Relaxed point defects in Cd2BeMgS4 (I-4)

Each is one defect in a periodic cell, named by the atoms that it adds and removes. Nearby atoms may have rearranged, and its site needn't be the most stable one. Unless it was free, the lattice is the bulk crystal's, which may come from another functional.

Cl in place of one S atom (Be6Cd12ClMg6S23, atomic moments summing to 0.5 μB), relaxed in r2SCAN:
48
Lattice="2.7927 -8.3782 -5.4924 2.7927 8.3782 -5.4924 8.3782 -2.7927 5.4924" pbc="T T T"
Cd 5.591 -2.765 -8.286
Cd 5.417 2.848 -8.168
S 4.357 -4.404 -6.751
S 6.847 -1.149 -6.781
S 4.291 1.153 -6.735
Be 5.779 -5.419 -5.58
Cd 8.461 -2.72 -5.552
Cd 2.829 -2.753 -5.51
Be 5.597 0.008 -5.492
Cd 13.861 -2.859 -5.323
S 6.875 -4.218 -4.265
S 6.767 1.269 -4.251
S 4.41 4.313 -4.261
S 12.166 -4.478 -4.165
S 4.424 -1.238 -4.225
S 10.028 -1.219 -4.241
Cl 4.713 -6.583 -4.109
Cd 8.418 -5.576 -2.769
Mg 5.597 -2.786 -2.773
Mg 11.162 -2.794 -2.773
Cd 8.373 -0.001 -2.762
Mg 5.595 2.799 -2.778
Mg 5.608 -8.404 -2.749
Cd 2.762 -0.008 -2.733
S 9.624 -9.545 -1.276
S 7.115 -7.189 -1.299
S 4.057 -3.977 -1.302
S 9.642 -3.952 -1.262
S 1.51 -1.633 -1.276
S 7.118 -1.629 -1.28
S 4.08 1.626 -1.281
S 9.633 1.61 -1.281
S 7.119 3.962 -1.298
Be 8.383 -8.366 -0.045
Cd 5.59 -5.584 -0.023
Be 2.768 -2.806 -0.047
Be 8.37 -2.798 -0.007
Cd 5.564 -0.049 -0.016
Cd 11.132 -0.003 0.019
Be 8.304 2.715 -0.021
S 9.556 -7.083 1.203
S 7.19 -4.051 1.244
S 3.92 -1.541 1.227
S 7.153 1.449 1.237
S 9.534 -1.536 1.268
Mg 8.367 -5.577 2.724
Cd 5.586 -2.764 2.721
Mg 8.376 -0.009 2.762

Cl in place of one S atom (Be12Cd24ClMg12S47, charge +1), loosely relaxed in r2SCAN:
96
Lattice="-8.3782 -8.3782 -5.4924 8.3782 -8.3782 -5.4924 5.5854 -5.5854 10.9849" pbc="T T T"
Cl 1.616 -15.222 -9.709
Cd -0.192 -13.824 -8.061
S 1.253 -17.917 -6.76
S -4.332 -12.339 -6.756
S 1.295 -12.343 -6.736
Be -0.002 -11.168 -5.482
Be 5.561 -11.192 -5.486
Cd -2.756 -8.392 -5.489
Cd 2.777 -8.375 -5.489
Cd 2.792 -13.989 -5.45
S 4.404 -18.016 -4.229
S 1.155 -15.498 -4.218
S -1.182 -12.439 -4.241
S 4.397 -12.442 -4.222
S 6.719 -9.951 -4.177
S -4.419 -9.894 -4.24
S 1.167 -9.911 -4.227
S -1.162 -6.852 -4.229
S 4.409 -6.85 -4.225
Cd 2.783 -16.759 -2.74
Mg -0.015 -13.961 -2.74
Mg 5.582 -13.964 -2.742
Cd -2.793 -11.176 -2.747
Cd 2.781 -11.173 -2.735
Cd 8.389 -11.206 -2.72
Mg -5.553 -8.42 -2.707
Mg 0 -8.384 -2.739
Mg 5.545 -8.383 -2.733
Cd -2.758 -5.587 -2.739
Cd 2.78 -5.591 -2.74
S 4.053 -20.709 -1.265
S -1.541 -15.136 -1.262
S 4.045 -15.134 -1.263
S 1.52 -12.798 -1.262
S -1.542 -9.55 -1.266
S -4.062 -7.194 -1.269
S 1.523 -7.211 -1.256
S -1.527 -3.954 -1.252
S 7.103 -12.799 -1.248
S 4.042 -9.559 -1.247
S 7.085 -7.23 -1.243
Cd 5.595 -16.717 -0.005
Be 2.785 -13.961 -0.001
Be 8.374 -13.963 0.005
Cd -5.582 -11.171 0
Cd -0.004 -11.167 -0.019
Cd 5.576 -11.176 0.01
Be -2.799 -8.382 -0.002
Be 2.779 -8.384 0.008
Be 8.376 -8.385 0.019
Cd -0.007 -5.596 0.002
Cd 5.541 -5.588 0.038
Be 2.788 -2.798 0.01
S 3.965 -18.269 1.244
S -1.631 -12.689 1.249
S 1.61 -15.229 1.253
S 7.208 -15.22 1.276
S 3.951 -12.703 1.266
S 9.541 -12.684 1.255
S 1.606 -9.649 1.265
S 7.2 -9.644 1.265
S -1.634 -7.117 1.262
S 3.946 -7.126 1.277
S 1.616 -4.058 1.259
Mg 2.769 -16.743 2.744
Mg 8.389 -16.74 2.746
Cd 5.577 -13.952 2.748
Cd 11.141 -13.96 2.72
Cd -0.007 -13.948 2.708
Mg -2.787 -11.164 2.731
Mg 2.79 -11.168 2.744
Cd -0.002 -8.368 2.734
Mg 8.37 -11.167 2.752
Cd 5.582 -8.383 2.75
Mg 2.781 -5.588 2.754
S 4.327 -15.601 4.219
S 9.91 -15.576 4.241
S 1.26 -12.359 4.241
S 6.846 -12.342 4.232
S -1.27 -10.003 4.246
S 4.317 -10.004 4.234
S 9.909 -10.006 4.236
S 1.253 -6.762 4.239
S 4.315 -4.414 4.227
Be 0.102 -11.073 5.408
Be 5.586 -11.172 5.49
Be 11.151 -11.178 5.503
Cd 2.809 -8.365 5.475
Cd 8.369 -8.379 5.476
Be 5.577 -5.585 5.489
S 6.764 -9.912 6.748
S 1.18 -9.912 6.763
S 4.414 -6.845 6.767
Mg 5.589 -8.398 8.222
S 7.122 -7.195 9.713
Cd 5.375 -5.775 10.801

Cl in place of one S atom (Be12Cd24ClMg12S47, charge -1), relaxed in r2SCAN:
96
Lattice="-8.3782 -8.3782 -5.4924 8.3782 -8.3782 -5.4924 5.5854 -5.5854 10.9849" pbc="T T T"
Cd -0.198 -16.494 -10.482
Cd -0.22 -14.512 -8.589
S 1.113 -12.531 -6.973
S -4.377 -12.276 -6.767
S 1.242 -17.924 -6.746
Cd 2.659 -13.999 -5.609
Be 0.025 -11.263 -5.608
Be 5.499 -11.274 -5.484
Be -5.639 -11.096 -5.498
Cd 2.824 -8.401 -5.465
Cd 2.792 -19.527 -5.445
S 4.304 -12.562 -4.282
S -1.154 -12.437 -4.25
S 1.178 -9.973 -4.296
S 4.452 -18.013 -4.203
S 1.163 -15.526 -4.207
S 6.572 -10.071 -4.176
S -4.359 -9.922 -4.244
S -1.151 -6.845 -4.238
S 4.431 -6.838 -4.224
Cl -5.854 -6.658 -4.112
Mg 0.018 -13.955 -2.758
Mg 5.559 -13.977 -2.752
Cd 2.815 -11.186 -2.772
Cd 8.353 -11.149 -2.781
Mg 0.03 -8.414 -2.798
Cd -2.79 -5.578 -2.767
Cd 2.803 -5.565 -2.764
Cd 2.809 -16.76 -2.723
Cd -2.739 -11.163 -2.745
Mg -5.478 -8.491 -2.656
Mg 5.628 -8.373 -2.727
S 3.981 -20.673 -1.315
S -1.523 -15.088 -1.265
S 1.546 -12.796 -1.265
S 7.115 -12.808 -1.282
S -1.492 -9.533 -1.26
S 4.033 -9.546 -1.275
S 1.528 -7.202 -1.296
S -1.53 -3.982 -1.251
S 4.068 -15.154 -1.228
S -4.008 -7.207 -1.227
S 6.983 -7.234 -1.057
Cd 5.597 -11.162 -0.055
Be 2.767 -19.494 -0.04
Cd -0.025 -16.703 0.043
Be 2.792 -13.967 0.014
Be 8.375 -13.956 0.002
Be -2.751 -13.894 0.017
Cd 0.047 -11.159 -0.01
Be -2.761 -8.369 0.025
Be 2.785 -8.362 -0.018
Cd 0.006 -5.589 -0.01
Cd 5.504 -5.504 0.031
Cd 5.596 -16.788 0.056
Be 8.331 -8.387 0.055
S 3.903 -18.251 1.246
S 4.011 -12.704 1.23
S 1.612 -4.029 1.247
S 1.584 -15.172 1.31
S 7.217 -15.225 1.27
S 9.549 -12.712 1.269
S -1.575 -12.645 1.272
S 7.205 -9.699 1.29
S 1.631 -9.612 1.254
S -1.588 -7.117 1.289
S 3.915 -7.088 1.278
Mg 8.336 -16.828 2.731
Mg 2.775 -16.739 2.733
Mg 2.914 -11.106 2.661
Cd 5.624 -8.316 2.692
Mg 2.789 -5.524 2.745
Cd 5.601 -13.953 2.76
Cd 11.162 -13.999 2.774
Cd -0.055 -13.946 2.838
Mg -2.767 -11.172 2.8
Mg 8.384 -11.202 2.777
Cd 0.017 -8.379 2.785
S 1.417 -12.288 4.114
S 4.326 -15.595 4.204
S 9.866 -15.645 4.22
S 4.4 -9.958 4.197
S 9.843 -9.942 4.24
S 1.28 -6.712 4.214
S 4.334 -4.371 4.242
S 6.861 -12.351 4.277
S -1.186 -10.029 4.301
Be 0.389 -10.982 5.396
Cd 2.993 -8.199 5.401
Cd 2.824 -13.951 5.464
Be 5.608 -11.134 5.512
S 1.412 -9.678 6.681
S 6.731 -9.846 6.812
S 4.513 -6.767 6.803
Mg 5.614 -8.292 8.365
S 7.006 -7.018 9.918
